Relaxed point defects in Zr2GaN (P63/mmc)

Each is one defect in a periodic cell, named by the atoms that it adds and removes. Nearby atoms may have rearranged, and its site needn't be the most stable one. Unless it was free, the lattice is the bulk crystal's, which may come from another functional.

O in place of one N atom (Ga18N17OZr36), relaxed in r2SCAN:
72
Lattice="-9.7882 0 0 4.8941 -8.4768 0 0 0 13.9783" pbc="T T T"
N -3.263 -5.652 0
N 0 -5.651 0.001
N 3.263 -5.652 0
N -4.894 -2.826 -0.001
N -1.631 -2.825 0
N 1.631 -2.825 0
N -6.527 0 0
N -3.262 0 0
O 0 0 0
Zr -3.243 -7.524 1.284
Zr 0 -7.537 1.269
Zr 3.243 -7.524 1.284
Zr -4.894 -4.711 1.265
Zr -1.633 -4.708 1.269
Zr 1.633 -4.708 1.269
Zr -6.527 -1.883 1.265
Zr -3.261 -1.883 1.265
Zr 0 -1.906 1.284
Ga -4.894 -6.59 3.496
Ga -1.642 -6.599 3.494
Ga 1.642 -6.599 3.494
Ga -6.516 -3.762 3.494
Ga -3.272 -3.762 3.494
Ga 0 -3.755 3.494
Ga -4.894 -0.953 3.494
Ga -8.154 -0.944 3.496
Ga -1.634 -0.944 3.496
Zr -3.264 -7.535 5.722
Zr 0 -7.536 5.718
Zr 3.264 -7.535 5.722
Zr -4.894 -4.709 5.726
Zr -1.632 -4.709 5.718
Zr 1.632 -4.709 5.718
Zr -6.525 -1.884 5.726
Zr -3.263 -1.884 5.726
Zr 0 -1.883 5.722
N -3.262 -5.65 6.989
N 0 -5.651 6.983
N 3.262 -5.65 6.989
N -4.894 -2.826 6.996
N -1.632 -2.827 6.989
N 1.632 -2.827 6.989
N -6.524 0 6.989
N -3.264 0 6.989
N 0 0 6.989
Zr -4.894 -6.594 8.256
Zr -1.631 -6.593 8.252
Zr 1.631 -6.593 8.252
Zr -6.526 -3.768 8.26
Zr -3.262 -3.768 8.26
Zr 0 -3.768 8.252
Zr -8.158 -0.941 8.256
Zr -4.894 -0.941 8.26
Zr -1.63 -0.941 8.256
Ga -3.26 -7.533 10.482
Ga 0 -7.524 10.484
Ga 3.26 -7.533 10.482
Ga -4.894 -4.722 10.484
Ga -1.622 -4.715 10.484
Ga 1.622 -4.715 10.484
Ga -6.536 -1.877 10.484
Ga -3.252 -1.877 10.484
Ga 0 -1.887 10.482
Zr -4.894 -6.57 12.695
Zr -1.633 -6.594 12.713
Zr 1.633 -6.594 12.713
Zr -6.527 -3.768 12.709
Zr -3.261 -3.768 12.709
Zr 0 -3.765 12.713
Zr -8.137 -0.953 12.695
Zr -1.651 -0.953 12.695
Zr -4.894 -0.94 12.709

S in place of one N atom (Ga18N17SZr36), relaxed in r2SCAN:
72
Lattice="-9.7882 0 0 4.8941 -8.4768 0 0 0 13.9783" pbc="T T T"
S -4.891 -8.475 0.001
N -1.607 -8.475 0.001
N 1.614 -8.475 0.002
N -6.533 -5.631 0.001
N -3.249 -5.631 0.001
N -8.143 -2.842 0.001
N -4.891 -2.824 0.015
N -1.638 -2.842 0.002
Zr 0.003 -7.527 1.273
Zr -4.891 -4.703 1.274
Zr -1.623 -4.711 1.273
Zr 1.63 -4.71 1.271
Zr -6.518 -1.884 1.274
Zr -3.264 -1.885 1.275
Zr -3.148 -7.468 1.351
Zr 3.154 -7.469 1.35
Zr 0.003 -2.011 1.35
Ga -4.89 -6.562 3.51
Ga -1.551 -6.547 3.532
Ga 1.561 -6.545 3.531
Ga 0.006 -3.853 3.531
Ga -6.526 -3.768 3.503
Ga -3.257 -3.766 3.503
Ga -8.127 -0.954 3.51
Ga -1.658 -0.957 3.51
Ga -4.89 -0.938 3.503
Zr -3.261 -7.534 5.715
Zr 0.004 -7.534 5.741
Zr 3.267 -7.533 5.715
Zr -4.891 -4.707 5.731
Zr -1.629 -4.706 5.74
Zr 1.637 -4.706 5.742
Zr -6.522 -1.882 5.731
Zr -3.259 -1.882 5.73
Zr 0.004 -1.881 5.715
N -4.891 -8.475 6.99
N -1.637 -8.475 6.99
N 1.645 -8.475 6.99
N -6.517 -5.657 6.991
N -3.264 -5.657 6.99
N 0.003 -5.649 6.995
N -8.158 -2.815 6.991
N -4.891 -2.824 6.987
N -1.623 -2.815 6.99
Zr -6.523 -3.766 8.241
Zr -3.258 -3.766 8.239
Zr -4.89 -0.938 8.239
Zr -4.89 -6.592 8.266
Zr -1.628 -6.591 8.25
Zr 1.635 -6.591 8.25
Zr 0.003 -3.765 8.25
Zr -8.154 -0.939 8.266
Zr -1.627 -0.94 8.265
Ga -4.889 -4.616 10.449
Ga -6.442 -1.926 10.449
Ga -3.336 -1.926 10.45
Ga -3.238 -7.521 10.471
Ga 0.004 -7.537 10.478
Ga 3.24 -7.517 10.471
Ga -1.631 -4.705 10.478
Ga 1.635 -4.707 10.478
Ga 0.004 -1.912 10.471
Zr -4.891 -6.462 12.63
Zr -8.042 -1.005 12.63
Zr -1.74 -1.005 12.631
Zr -1.624 -6.589 12.707
Zr 1.631 -6.589 12.707
Zr -6.516 -3.762 12.706
Zr -3.264 -3.763 12.709
Zr 0.004 -3.77 12.707
Zr -4.89 -0.946 12.709
N 0.003 -5.649 13.965

B in place of one N atom (BGa18N17Zr36), relaxed in r2SCAN:
72
Lattice="-9.7882 0 0 4.8941 -8.4768 0 0 0 13.9783" pbc="T T T"
N -3.255 -5.639 0
N 3.255 -5.639 0
N -4.894 -2.826 0.007
N -1.639 -2.838 0
N 1.639 -2.838 0
N -6.511 0 0
N -3.277 0 0
B 0 0 0
Zr -3.227 -7.514 1.29
Zr 0 -7.528 1.267
Zr 3.227 -7.514 1.29
Zr -4.894 -4.713 1.264
Zr -1.626 -4.713 1.267
Zr 1.626 -4.713 1.267
Zr -6.528 -1.882 1.264
Zr -3.26 -1.882 1.264
Zr 0 -1.925 1.29
Ga -4.894 -6.59 3.501
Ga -1.6 -6.575 3.51
Ga 1.6 -6.575 3.51
Ga -6.525 -3.767 3.495
Ga -3.263 -3.767 3.495
Ga 0 -3.804 3.51
Ga -8.154 -0.943 3.501
Ga -4.894 -0.942 3.495
Ga -1.634 -0.943 3.501
Zr -3.263 -7.535 5.721
Zr 0 -7.536 5.731
Zr 3.263 -7.535 5.721
Zr -4.894 -4.709 5.727
Zr -1.632 -4.709 5.731
Zr 1.632 -4.709 5.731
Zr -6.525 -1.884 5.727
Zr -3.263 -1.884 5.727
Zr 0 -1.884 5.721
N -3.264 -5.654 6.989
N 0 -5.651 6.992
N 3.264 -5.654 6.989
N -4.894 -2.826 6.986
N -1.63 -2.823 6.989
N 1.63 -2.823 6.989
N -6.529 0 6.989
N -3.26 0 6.989
N 0 0 6.989
Zr -6.526 -3.768 8.247
Zr -3.262 -3.768 8.247
Zr -4.894 -0.941 8.247
Zr -4.894 -6.593 8.257
Zr -1.631 -6.593 8.251
Zr 1.631 -6.593 8.251
Zr 0 -3.768 8.251
Zr -8.157 -0.942 8.257
Zr -1.631 -0.942 8.257
Ga -3.26 -7.533 10.477
Ga 0 -7.534 10.483
Ga 3.26 -7.533 10.477
Ga -4.894 -4.673 10.468
Ga -1.631 -4.71 10.483
Ga 1.631 -4.71 10.483
Ga -6.494 -1.902 10.468
Ga -3.294 -1.902 10.468
Ga 0 -1.887 10.477
Zr -4.894 -6.552 12.688
Zr -1.634 -6.595 12.715
Zr 1.634 -6.595 12.715
Zr -6.52 -3.764 12.711
Zr -3.268 -3.764 12.711
Zr 0 -3.764 12.715
Zr -8.121 -0.962 12.688
Zr -1.667 -0.962 12.688
Zr -4.894 -0.948 12.711
N 0 -5.651 13.971

C in place of one N atom (CGa18N17Zr36), relaxed in r2SCAN:
72
Lattice="-9.7882 0 0 4.8941 -8.4768 0 0 0 13.9783" pbc="T T T"
C -4.891 -8.475 0.003
N -1.623 -8.475 0.002
N 1.63 -8.475 0.001
N -6.524 -5.645 0.001
N -3.257 -5.645 0.002
N 0.004 -5.649 -0.001
N -8.151 -2.828 0.001
N -4.891 -2.824 0.002
N -1.63 -2.828 0.001
Zr -3.25 -7.528 1.274
Zr 0.004 -7.531 1.267
Zr 3.257 -7.529 1.274
Zr -4.891 -4.708 1.265
Zr -1.626 -4.708 1.267
Zr 1.633 -4.709 1.266
Zr -6.523 -1.882 1.265
Zr -3.259 -1.882 1.267
Zr 0.003 -1.892 1.274
Ga -4.89 -6.588 3.498
Ga -1.611 -6.581 3.502
Ga 1.62 -6.581 3.502
Ga -6.523 -3.766 3.496
Ga -3.259 -3.766 3.496
Ga 0.005 -3.784 3.502
Ga -8.15 -0.941 3.498
Ga -4.891 -0.939 3.496
Ga -1.633 -0.943 3.498
Zr -3.259 -7.533 5.723
Zr 0.004 -7.533 5.728
Zr 3.266 -7.533 5.723
Zr -4.891 -4.707 5.726
Zr -1.628 -4.707 5.728
Zr 1.635 -4.707 5.728
Zr -6.522 -1.882 5.726
Zr -3.26 -1.882 5.725
Zr 0.003 -1.882 5.723
N -4.891 -8.475 6.989
N -1.629 -8.475 6.99
N 1.636 -8.475 6.991
N -6.521 -5.651 6.99
N -3.26 -5.65 6.99
N 0.003 -5.649 6.994
N -8.154 -2.822 6.99
N -4.891 -2.824 6.988
N -1.627 -2.822 6.991
Zr -4.891 -6.591 8.257
Zr -1.628 -6.591 8.256
Zr 1.635 -6.591 8.256
Zr -6.522 -3.766 8.253
Zr -3.259 -3.766 8.253
Zr 0.004 -3.766 8.256
Zr -8.154 -0.94 8.257
Zr -4.891 -0.94 8.253
Zr -1.628 -0.94 8.257
Ga -3.26 -7.533 10.483
Ga 0.003 -7.535 10.485
Ga 3.265 -7.531 10.483
Ga -4.891 -4.69 10.479
Ga -1.63 -4.706 10.485
Ga 1.637 -4.706 10.485
Ga -6.507 -1.891 10.479
Ga -3.274 -1.891 10.478
Ga 0.004 -1.884 10.483
Zr -4.89 -6.581 12.708
Zr -1.628 -6.591 12.715
Zr 1.636 -6.591 12.714
Zr -6.519 -3.764 12.713
Zr -3.261 -3.764 12.714
Zr 0.004 -3.765 12.715
Zr -8.145 -0.945 12.708
Zr -4.89 -0.942 12.714
Zr -1.636 -0.945 12.708

F in place of one N atom (FGa18N17Zr36), relaxed in r2SCAN:
72
Lattice="-9.7882 0 0 4.8941 -8.4768 0 0 0 13.9783" pbc="T T T"
F -4.89 -8.475 0.002
N -1.636 -8.475 0.001
N 1.642 -8.475 0.001
N -6.519 -5.657 0.001
N -3.264 -5.656 0.001
N -8.158 -2.817 0.001
N -4.891 -2.824 0.013
N -1.625 -2.818 0.001
Zr -3.171 -7.482 1.342
Zr 0.004 -7.531 1.268
Zr 3.179 -7.484 1.34
Zr -4.891 -4.718 1.263
Zr -1.626 -4.708 1.268
Zr 1.632 -4.709 1.268
Zr 0.002 -1.982 1.34
Zr -6.531 -1.877 1.263
Zr -3.252 -1.878 1.265
Ga -4.891 -6.59 3.51
Ga -1.613 -6.583 3.512
Ga 1.624 -6.586 3.511
Ga -6.511 -3.759 3.495
Ga -3.271 -3.76 3.495
Ga 0.002 -3.777 3.511
Ga -4.892 -0.953 3.495
Ga -8.152 -0.941 3.51
Ga -1.63 -0.941 3.51
Zr -3.26 -7.533 5.72
Zr 0.004 -7.535 5.725
Zr 3.267 -7.533 5.721
Zr -4.89 -4.706 5.732
Zr -1.629 -4.706 5.725
Zr 1.637 -4.706 5.725
Zr -6.521 -1.882 5.732
Zr -3.26 -1.882 5.731
Zr 0.004 -1.88 5.721
N -4.889 -8.474 6.99
N -1.629 -8.475 6.99
N 1.636 -8.474 6.991
N -6.521 -5.65 6.991
N -3.259 -5.65 6.99
N 0.004 -5.649 6.982
N -8.154 -2.822 6.991
N -4.89 -2.823 7
N -1.627 -2.822 6.991
Zr -1.627 -6.59 8.248
Zr -4.89 -6.592 8.26
Zr 1.634 -6.59 8.25
Zr -6.523 -3.766 8.255
Zr -3.257 -3.766 8.256
Zr 0.004 -3.766 8.25
Zr -8.154 -0.939 8.26
Zr -4.89 -0.938 8.256
Zr -1.626 -0.939 8.259
Ga -3.255 -7.531 10.47
Ga 0 -7.521 10.486
Ga 3.264 -7.533 10.471
Ga -4.892 -4.693 10.47
Ga -1.619 -4.716 10.486
Ga 1.626 -4.713 10.485
Ga -6.51 -1.89 10.47
Ga -3.267 -1.886 10.471
Ga 0.002 -1.883 10.471
Zr -4.891 -6.49 12.639
Zr -8.066 -0.991 12.639
Zr -1.714 -0.99 12.643
Zr -1.637 -6.597 12.718
Zr 1.642 -6.596 12.715
Zr -6.521 -3.765 12.712
Zr -3.261 -3.765 12.712
Zr 0.003 -3.757 12.715
Zr -4.891 -0.942 12.712
N 0.003 -5.65 13.967

Cl in place of one N atom (ClGa18N17Zr36), relaxed in r2SCAN:
72
Lattice="-9.7882 0 0 4.8941 -8.4768 0 0 0 13.9783" pbc="T T T"
N -3.255 -5.637 0
N 3.255 -5.637 0
N -4.894 -2.826 0.016
N -1.639 -2.839 0
N 1.639 -2.839 0
N -6.51 0 0
N -3.279 0 0
Cl 0 0 0
Zr 0 -7.529 1.273
Zr -4.894 -4.706 1.272
Zr -1.626 -4.712 1.273
Zr 1.626 -4.712 1.273
Zr -6.522 -1.886 1.272
Zr -3.266 -1.886 1.272
Zr -3.136 -7.462 1.361
Zr 3.136 -7.462 1.361
Zr 0 -2.03 1.361
Ga -4.894 -6.566 3.511
Ga -1.556 -6.55 3.532
Ga 1.556 -6.55 3.532
Ga 0 -3.854 3.532
Ga -6.525 -3.767 3.501
Ga -3.263 -3.767 3.501
Ga -8.133 -0.955 3.511
Ga -1.655 -0.955 3.511
Ga -4.894 -0.942 3.501
Zr -3.264 -7.535 5.714
Zr 0 -7.537 5.739
Zr 3.264 -7.535 5.714
Zr -4.894 -4.709 5.729
Zr -1.633 -4.708 5.739
Zr 1.633 -4.708 5.739
Zr -6.525 -1.884 5.729
Zr -3.263 -1.884 5.729
Zr 0 -1.883 5.714
N -3.267 -5.659 6.989
N 0 -5.651 6.991
N 3.267 -5.659 6.989
N -4.894 -2.826 6.987
N -1.627 -2.818 6.989
N 1.627 -2.818 6.989
N -6.535 0 6.989
N -3.254 0 6.989
N 0 0 6.989
Zr -1.631 -6.593 8.249
Zr 1.631 -6.593 8.249
Zr -6.527 -3.768 8.24
Zr -3.261 -3.768 8.24
Zr 0 -3.768 8.249
Zr -4.894 -0.94 8.24
Zr -4.894 -6.594 8.264
Zr -8.158 -0.941 8.264
Zr -1.631 -0.941 8.264
Ga -4.894 -4.622 10.447
Ga -6.45 -1.927 10.447
Ga -3.338 -1.927 10.447
Ga -3.239 -7.521 10.467
Ga 0 -7.535 10.477
Ga 3.239 -7.521 10.467
Ga -1.631 -4.709 10.477
Ga 1.631 -4.709 10.477
Ga 0 -1.911 10.467
Zr -4.894 -6.447 12.617
Zr -8.03 -1.015 12.617
Zr -1.758 -1.015 12.617
Zr -1.628 -6.591 12.706
Zr 1.628 -6.591 12.706
Zr -6.52 -3.764 12.706
Zr -3.268 -3.764 12.706
Zr 0 -3.771 12.706
Zr -4.894 -0.948 12.706
N 0 -5.651 13.962
